Relaxed point defects in ScPd2Lu (Fm-3m)

Each is one defect in a periodic cell, named by the atoms that it adds and removes. Nearby atoms may have rearranged, and its site needn't be the most stable one. Unless it was free, the lattice is the bulk crystal's, which may come from another functional.

One Pd vacancy (Lu12Pd23Sc12), relaxed in r2SCAN:
47
Lattice="0 6.7161 -6.7161 0 -6.7161 -6.7161 -10.0742 0 10.0742" pbc="T T T"
Sc -0.004 -3.336 -10.058
Sc -3.331 -0.001 -10.067
Pd -1.607 -1.672 -8.395
Pd -1.681 1.667 -8.41
Sc -3.358 -3.348 -6.716
Lu -3.358 -0.017 -6.716
Lu -0.009 3.346 -6.711
Sc -3.358 3.353 -6.716
Pd -1.669 -1.693 -5.053
Pd -1.708 -5.034 -5.034
Pd -5.109 -1.672 -5.037
Pd -5.035 1.667 -5.023
Pd -1.704 1.678 -5.043
Pd -1.665 5.051 -5.024
Sc -6.712 -3.336 -3.374
Lu -3.368 -3.342 -3.361
Sc -3.385 -0.001 -3.365
Lu -0.025 0.01 -3.37
Lu -3.348 3.375 -3.355
Sc -0.024 -3.326 -3.331
Lu -6.772 0.049 -3.313
Pd -5.012 -5.038 -1.673
Pd -8.395 -1.716 -1.679
Pd -5.051 -1.665 -1.692
Pd -1.665 -1.685 -1.681
Pd -5.008 1.683 -1.682
Pd -1.699 1.691 -1.666
Pd -5.047 5.023 -1.663
Lu -6.707 -3.37 -0.005
Lu -10.019 0.049 -0.045
Sc -6.685 -0.032 0.031
Lu -3.358 -0.014 0
Sc -0.031 -0.032 -0.031
Lu -6.757 3.314 -0.043
Sc -6.718 6.698 0.02
Pd -8.415 -5.039 1.643
Pd -8.402 -1.677 1.683
Pd -5.051 -1.685 1.681
Pd -8.376 1.677 1.715
Pd -5.017 1.691 1.666
Pd -8.388 5.039 1.675
Sc -6.692 -3.326 3.331
Sc -10.073 -0.018 3.338
Lu -10.034 -3.402 3.401
Lu -6.691 0.01 3.37
Pd -8.395 -1.642 5.037
Pd -8.395 1.678 5.037
